Relaxed structures from a DFT study of these cases:
- the reaction Hf(py)* + pyridine(g) → Hf(py)2* (py = pyridine) at a top Hf atom (originally bonded to 6 F) on amorphous HfF4
- the reaction Hf(py)2* + 4 F* → Hf vacancy + HfF4(py)2(g) (py = pyridine) at a top Hf atom (originally bonded to 6 F) on amorphous HfF4
- the reaction Hf* + 4 F* → Hf vacancy + HfF4(g) at a top Hf atom (originally bonded to 6 F) on amorphous HfF4
- the reaction Hf* + 4 F* + 2 pyridine(g) → Hf vacancy + HfF4(py)2(g) (py = pyridine) at a top Hf atom (originally bonded to 6 F) on amorphous HfF4
- a top Hf atom (originally bonded to 6 F) carrying 1 py (py = pyridine) on amorphous HfF4
- a top Hf atom (originally bonded to 6 F) carrying 2 py (py = pyridine) on amorphous HfF4

They can include metastable forms and reference structures, such as a clean host or a free molecule. Learned potentials proposed many of the starting structures, and made any amorphous part.

A slab (C10F84H10Hf21N2), relaxed in r2SCAN+rVV10 with the first 41 atoms held:
127
Lattice="11.8 0 0 0 11.8 0 0 0 30" pbc="T T F"
F 5.717 9.584 6
F 1.492 7.548 6.907
F 9.397 2.659 7.144
F 1.214 11.111 7.293
F 5.964 4.958 7.647
F 2.848 3.16 7.697
F 9.274 11.02 7.718
F 5.382 11.571 7.737
F 3.58 6.214 7.822
F 3.494 8.928 7.803
Hf 5.394 9.531 7.841
F 5.854 7.575 8.051
F 11.416 1.073 8.326
F 5.754 2.096 8.572
F 0.294 3.442 8.555
F 7.288 9.639 8.612
F 8.407 6.707 8.658
Hf 2.073 7.484 8.687
Hf 10.201 2.698 8.822
F 10.072 4.825 8.817
F 11.653 7.276 8.796
F 3.118 0.094 8.944
F 1.584 5.478 9.087
Hf 5.205 5.897 9.073
Hf 1.021 11.507 9.11
F 1.482 9.423 9.271
Hf 2.189 3.504 9.42
Hf 8.826 10.73 9.517
Hf 5.036 0.693 9.615
F 9.318 0.978 9.594
F 9.474 8.8 9.646
Hf 9.971 6.732 9.745
F 4.931 10.3 9.732
F 11.016 10.793 9.744
F 8.427 3.249 9.844
F 3.878 7.447 9.807
F 1.375 1.622 9.867
F 7.02 11.754 9.894
F 3.743 4.77 10.005
F 3.712 2.307 10.123
F 6.196 4.356 10.172
F 6.264 6.849 10.545
F 10.864 2.741 10.867
F 1.636 7.364 10.864
F 10.916 5.303 10.979
F 1.697 11.216 11.123
F 6.034 1.946 11.172
F 1.332 3.728 11.315
F 8.672 6.631 11.326
F 11.047 7.732 11.274
F 4.125 0.234 11.483
Hf 7.359 3.429 11.547
F 7.401 8.924 11.52
F 9.02 11.073 11.584
F 8.411 1.674 12.035
F 11.301 0.35 12.129
F 9.174 4.09 12.242
F 6.88 5.2 12.395
Hf 11.378 3.974 12.458
Hf 7.003 7.311 12.502
F 2.252 9.222 12.499
F 0.748 5.674 12.694
F 4.935 7.188 12.663
Hf 0.765 7.74 12.662
F 11.464 9.503 12.848
Hf 2.831 11.142 12.789
F 4.594 10.096 12.881
Hf 9.683 0.505 13.112
F 2.392 1.362 13.077
F 4.188 4.501 13.282
F 10.582 2.357 13.443
F 6.791 2.981 13.501
F 2.505 6.952 13.608
F 10.937 7.152 13.734
F 4.643 1.535 13.803
F 1.184 3.398 13.761
F 8.51 7.158 13.845
F 6.647 8.873 13.916
F 9.397 10.486 14.007
F 1.218 11.056 14.04
F 6.554 11.583 13.957
F 10.713 4.779 14.188
Hf 3.131 2.93 14.292
Hf 4.185 6.307 14.511
F 6.165 6.331 14.473
F 8.385 1.284 14.645
F 0.947 8.579 14.673
F 10.898 0.255 14.817
F 3.545 11.032 14.785
F 4.234 8.409 14.909
Hf 11.317 10.017 14.908
Hf 5.396 10.118 14.88
Hf 6.394 1.682 15.033
F 2.839 4.768 15.2
F 8.352 5.081 15.275
F 4.957 3.169 15.435
Hf 9.867 6.313 15.378
F 10.038 8.6 15.537
F 2.59 2.019 15.842
F 5.485 0.154 16.04
F 11.546 6.683 16.289
F 4.387 6.338 16.404
H 0.584 4.639 16.461
F 6.154 9.491 16.503
H 6.949 6.213 16.603
F 7.017 2.229 16.729
F 0.049 10.34 16.699
N 10.364 4.461 16.836
C 11.631 4.027 16.939
N 8.744 6.997 17.248
H 8.392 4.105 17.305
C 9.402 3.745 17.429
C 7.43 6.763 17.399
H 1.201 2.547 17.636
C 0.169 2.866 17.612
H 10.455 7.849 18.028
C 9.66 2.58 18.133
C 10.965 2.123 18.216
C 9.4 7.684 18.203
C 6.725 7.207 18.504
H 8.834 2.04 18.575
H 5.663 7.012 18.555
H 11.2 1.199 18.73
C 8.761 8.147 19.336
C 7.4 7.908 19.489
H 9.327 8.69 20.08
H 6.875 8.272 20.364

A slab (C10F84H10Hf21N2), relaxed in r2SCAN+rVV10 with the first 41 atoms held:
127
Lattice="11.8 0 0 0 11.8 0 0 0 30" pbc="T T F"
F 5.717 9.584 6
F 1.492 7.548 6.907
F 9.397 2.659 7.144
F 1.214 11.111 7.293
F 5.964 4.958 7.647
F 2.848 3.16 7.697
F 9.274 11.02 7.718
F 5.382 11.571 7.737
F 3.58 6.214 7.822
F 3.494 8.928 7.803
Hf 5.394 9.531 7.841
F 5.854 7.575 8.051
F 11.416 1.073 8.326
F 5.754 2.096 8.572
F 0.294 3.442 8.555
F 7.288 9.639 8.612
F 8.407 6.707 8.658
Hf 2.073 7.484 8.687
Hf 10.201 2.698 8.822
F 10.072 4.825 8.817
F 11.653 7.276 8.796
F 3.118 0.094 8.944
F 1.584 5.478 9.087
Hf 5.205 5.897 9.073
Hf 1.021 11.507 9.11
F 1.482 9.423 9.271
Hf 2.189 3.504 9.42
Hf 8.826 10.73 9.517
Hf 5.036 0.693 9.615
F 9.318 0.978 9.594
F 9.474 8.8 9.646
Hf 9.971 6.732 9.745
F 4.931 10.3 9.732
F 11.016 10.793 9.744
F 8.427 3.249 9.844
F 3.878 7.447 9.807
F 1.375 1.622 9.867
F 7.02 11.754 9.894
F 3.743 4.77 10.005
F 3.712 2.307 10.123
F 6.196 4.356 10.172
F 6.263 6.849 10.546
F 10.863 2.742 10.868
F 1.635 7.365 10.865
F 10.916 5.303 10.979
F 1.698 11.215 11.123
F 6.034 1.946 11.173
F 1.332 3.727 11.315
F 8.671 6.63 11.325
F 11.047 7.731 11.275
F 4.126 0.234 11.484
Hf 7.36 3.43 11.547
F 7.402 8.923 11.52
F 9.021 11.074 11.584
F 8.41 1.675 12.035
F 11.303 0.351 12.129
F 9.174 4.091 12.243
F 6.879 5.2 12.395
Hf 11.378 3.975 12.458
Hf 7.002 7.31 12.502
F 2.252 9.221 12.501
F 0.75 5.674 12.693
F 4.933 7.188 12.663
Hf 0.765 7.74 12.663
F 11.463 9.503 12.848
Hf 2.831 11.141 12.789
F 4.593 10.095 12.881
Hf 9.684 0.507 13.111
F 2.392 1.36 13.077
F 4.19 4.501 13.283
F 10.583 2.358 13.444
F 6.79 2.981 13.501
F 2.505 6.953 13.612
F 10.939 7.15 13.736
F 4.643 1.535 13.803
F 1.185 3.397 13.76
F 8.511 7.154 13.843
F 6.649 8.874 13.915
F 9.397 10.49 14.005
F 1.218 11.055 14.041
F 6.554 11.584 13.957
F 10.717 4.779 14.191
Hf 3.131 2.928 14.292
Hf 4.186 6.306 14.51
F 6.166 6.334 14.472
F 8.385 1.285 14.645
F 0.945 8.58 14.675
F 10.899 0.257 14.817
F 3.545 11.031 14.785
F 4.237 8.408 14.912
Hf 11.315 10.018 14.907
Hf 5.398 10.117 14.88
Hf 6.394 1.682 15.033
F 2.838 4.767 15.2
F 8.355 5.074 15.273
F 4.957 3.168 15.436
Hf 9.865 6.314 15.378
F 10.031 8.603 15.527
F 2.591 2.015 15.84
F 5.484 0.154 16.04
F 11.533 6.698 16.302
F 4.388 6.332 16.404
H 0.594 4.667 16.48
F 6.159 9.493 16.502
H 6.954 6.153 16.618
F 7.018 2.227 16.729
F 0.037 10.338 16.702
N 10.372 4.462 16.836
C 11.644 4.044 16.949
N 8.727 7.004 17.239
H 8.401 4.079 17.287
C 9.414 3.731 17.418
C 7.42 6.735 17.4
C 0.191 2.885 17.62
H 1.226 2.579 17.653
H 10.413 7.925 17.993
C 9.681 2.566 18.118
C 10.991 2.125 18.212
C 9.363 7.733 18.174
H 8.858 2.013 18.549
C 6.704 7.187 18.494
H 5.648 6.964 18.552
H 11.233 1.202 18.724
C 8.713 8.207 19.296
C 7.359 7.934 19.458
H 9.264 8.787 20.024
H 6.825 8.307 20.323

A slab (C10F84H10Hf21N2), relaxed in r2SCAN+rVV10 with the first 41 atoms held:
127
Lattice="11.8 0 0 0 11.8 0 0 0 30" pbc="T T F"
F 5.717 9.584 6
F 1.492 7.548 6.907
F 9.397 2.659 7.144
F 1.214 11.111 7.293
F 5.964 4.958 7.647
F 2.848 3.16 7.697
F 9.274 11.02 7.718
F 5.382 11.571 7.737
F 3.58 6.214 7.822
F 3.494 8.928 7.803
Hf 5.394 9.531 7.841
F 5.854 7.575 8.051
F 11.416 1.073 8.326
F 5.754 2.096 8.572
F 0.294 3.442 8.555
F 7.288 9.639 8.612
F 8.407 6.707 8.658
Hf 2.073 7.484 8.687
Hf 10.201 2.698 8.822
F 10.072 4.825 8.817
F 11.653 7.276 8.796
F 3.118 0.094 8.944
F 1.584 5.478 9.087
Hf 5.205 5.897 9.073
Hf 1.021 11.507 9.11
F 1.482 9.423 9.271
Hf 2.189 3.504 9.42
Hf 8.826 10.73 9.517
Hf 5.036 0.693 9.615
F 9.318 0.978 9.594
F 9.474 8.8 9.646
Hf 9.971 6.732 9.745
F 4.931 10.3 9.732
F 11.016 10.793 9.744
F 8.427 3.249 9.844
F 3.878 7.447 9.807
F 1.375 1.622 9.867
F 7.02 11.754 9.894
F 3.743 4.77 10.005
F 3.712 2.307 10.123
F 6.196 4.356 10.172
F 6.26 6.848 10.549
F 10.86 2.744 10.87
F 1.641 7.366 10.863
F 10.911 5.303 10.981
F 1.708 11.217 11.125
F 6.034 1.947 11.173
F 1.327 3.728 11.311
F 8.668 6.629 11.324
F 11.053 7.73 11.271
F 4.131 0.237 11.49
Hf 7.358 3.43 11.548
F 7.4 8.92 11.526
F 9.021 11.068 11.579
F 8.41 1.674 12.024
F 11.31 0.355 12.114
F 9.171 4.091 12.252
F 6.875 5.197 12.399
Hf 11.381 3.979 12.459
Hf 6.998 7.307 12.508
F 2.256 9.223 12.504
F 0.755 5.676 12.686
F 4.933 7.185 12.672
Hf 0.773 7.74 12.66
F 11.469 9.505 12.835
Hf 2.837 11.145 12.796
F 4.595 10.095 12.892
Hf 9.688 0.506 13.09
F 2.389 1.354 13.106
F 4.201 4.49 13.322
F 10.578 2.358 13.441
F 6.794 2.974 13.507
F 2.507 6.954 13.617
F 10.941 7.151 13.727
F 4.632 1.548 13.828
F 1.183 3.399 13.756
F 8.51 7.142 13.844
F 6.651 8.872 13.921
F 9.399 10.492 13.989
F 6.54 11.587 13.964
F 1.225 11.046 14.052
F 10.731 4.782 14.199
Hf 3.111 2.925 14.343
Hf 4.186 6.301 14.524
F 6.168 6.33 14.483
F 8.391 1.263 14.626
F 0.942 8.581 14.674
F 10.905 0.256 14.794
F 3.558 11.042 14.796
F 4.24 8.41 14.922
Hf 11.311 10.014 14.891
Hf 5.404 10.114 14.894
Hf 6.393 1.686 15.048
F 2.831 4.774 15.216
F 8.394 5.049 15.268
Hf 9.872 6.327 15.377
F 4.945 3.143 15.492
F 10.006 8.609 15.493
H 9.402 3.173 15.736
F 2.524 2.033 15.881
F 5.509 0.158 16.068
F 11.528 6.765 16.297
F 4.386 6.334 16.416
F 6.177 9.49 16.51
C 10.044 3.273 16.596
F 7.116 2.276 16.686
H 7.023 5.932 16.685
F 11.772 10.34 16.704
N 10.422 4.522 16.898
H 10.128 1.182 17.02
N 8.692 7.018 17.214
C 10.449 2.168 17.325
C 7.426 6.617 17.416
H 10.272 8.17 17.885
C 11.211 4.698 17.969
C 9.253 7.87 18.093
H 11.517 5.715 18.169
C 11.274 2.354 18.422
C 6.675 7.064 18.489
H 5.65 6.733 18.58
C 11.65 3.648 18.755
H 11.624 1.507 18.999
C 8.567 8.344 19.193
C 7.252 7.939 19.393
H 0.495 3.849 19.6
H 9.058 9.028 19.872
H 6.687 8.309 20.24

A slab (C10F84H10Hf21N2), relaxed in r2SCAN+rVV10 with the first 41 atoms held:
127
Lattice="11.8 0 0 0 11.8 0 0 0 30" pbc="T T F"
F 5.717 9.584 6
F 1.492 7.548 6.907
F 9.397 2.659 7.144
F 1.214 11.111 7.293
F 5.964 4.958 7.647
F 2.848 3.16 7.697
F 9.274 11.02 7.718
F 5.382 11.571 7.737
F 3.58 6.214 7.822
F 3.494 8.928 7.803
Hf 5.394 9.531 7.841
F 5.854 7.575 8.051
F 11.416 1.073 8.326
F 5.754 2.096 8.572
F 0.294 3.442 8.555
F 7.288 9.639 8.612
F 8.407 6.707 8.658
Hf 2.073 7.484 8.687
Hf 10.201 2.698 8.822
F 10.072 4.825 8.817
F 11.653 7.276 8.796
F 3.118 0.094 8.944
F 1.584 5.478 9.087
Hf 5.205 5.897 9.073
Hf 1.021 11.507 9.11
F 1.482 9.423 9.271
Hf 2.189 3.504 9.42
Hf 8.826 10.73 9.517
Hf 5.036 0.693 9.615
F 9.318 0.978 9.594
F 9.474 8.8 9.646
Hf 9.971 6.732 9.745
F 4.931 10.3 9.732
F 11.016 10.793 9.744
F 8.427 3.249 9.844
F 3.878 7.447 9.807
F 1.375 1.622 9.867
F 7.02 11.754 9.894
F 3.743 4.77 10.005
F 3.712 2.307 10.123
F 6.196 4.356 10.172
F 6.198 6.841 10.618
F 10.857 2.753 10.875
F 1.625 7.344 10.859
F 10.914 5.32 10.978
F 1.74 11.205 11.122
F 6.012 1.927 11.163
F 1.29 3.792 11.3
F 8.673 6.579 11.311
F 11.051 7.756 11.255
F 4.181 0.198 11.476
Hf 7.33 3.41 11.547
F 7.469 8.9 11.515
F 9.029 11.061 11.592
F 8.381 1.652 12.028
F 11.299 0.399 12.127
F 9.134 4.069 12.176
Hf 11.32 3.994 12.473
F 6.861 5.152 12.462
Hf 7.085 7.282 12.498
F 2.299 9.214 12.485
Hf 0.775 7.745 12.657
F 0.637 5.695 12.795
F 11.569 9.574 12.808
Hf 2.913 11.109 12.779
F 4.667 10.027 12.873
F 2.361 1.334 12.957
Hf 9.676 0.508 13.107
F 5.167 6.943 13.07
F 3.958 4.401 13.327
F 10.497 2.39 13.461
F 6.721 2.909 13.498
F 2.545 6.921 13.474
F 1.096 3.359 13.746
F 10.83 7.337 13.662
F 4.575 1.361 13.787
F 8.421 6.819 13.892
F 6.761 8.787 13.948
F 9.489 10.466 14.02
F 1.289 11.105 14.039
F 6.577 11.497 13.961
F 10.401 4.874 14.093
Hf 3.055 2.794 14.282
F 8.367 1.232 14.629
F 1.004 8.595 14.651
F 10.937 0.311 14.792
Hf 3.951 6.197 14.775
F 3.58 10.897 14.782
Hf 5.453 10.006 14.906
Hf 11.43 10.1 14.869
Hf 6.345 1.579 15.012
F 4.327 8.329 14.975
F 5.695 5.63 15.268
F 2.772 4.536 15.368
F 4.829 2.934 15.465
Hf 10.191 6.464 15.497
F 0.328 6.196 15.558
F 10.235 8.624 15.622
F 2.385 1.824 15.761
H 0.363 4.04 15.987
F 5.491 0.054 16.053
F 8.492 6.508 16.418
F 3.327 6.668 16.509
F 6.283 9.448 16.512
C 11.367 3.671 16.618
F 7.021 2.214 16.653
N 10.285 4.465 16.723
F 0.185 10.435 16.651
H 0.557 1.856 17.137
C 11.473 2.463 17.281
H 1.018 6.664 17.432
C 9.28 4.067 17.52
H 8.42 4.722 17.56
N 10.832 7.17 17.681
C 10.433 2.059 18.106
C 0.306 7.128 18.1
H 8.906 7.781 18.086
C 9.326 2.882 18.233
C 9.918 7.763 18.468
H 10.487 1.113 18.632
H 8.479 2.604 18.845
C 0.705 7.669 19.311
H 1.749 7.614 19.591
C 10.244 8.325 19.688
C 11.562 8.28 20.121
H 9.469 8.794 20.28
H 0.048 8.718 21.07
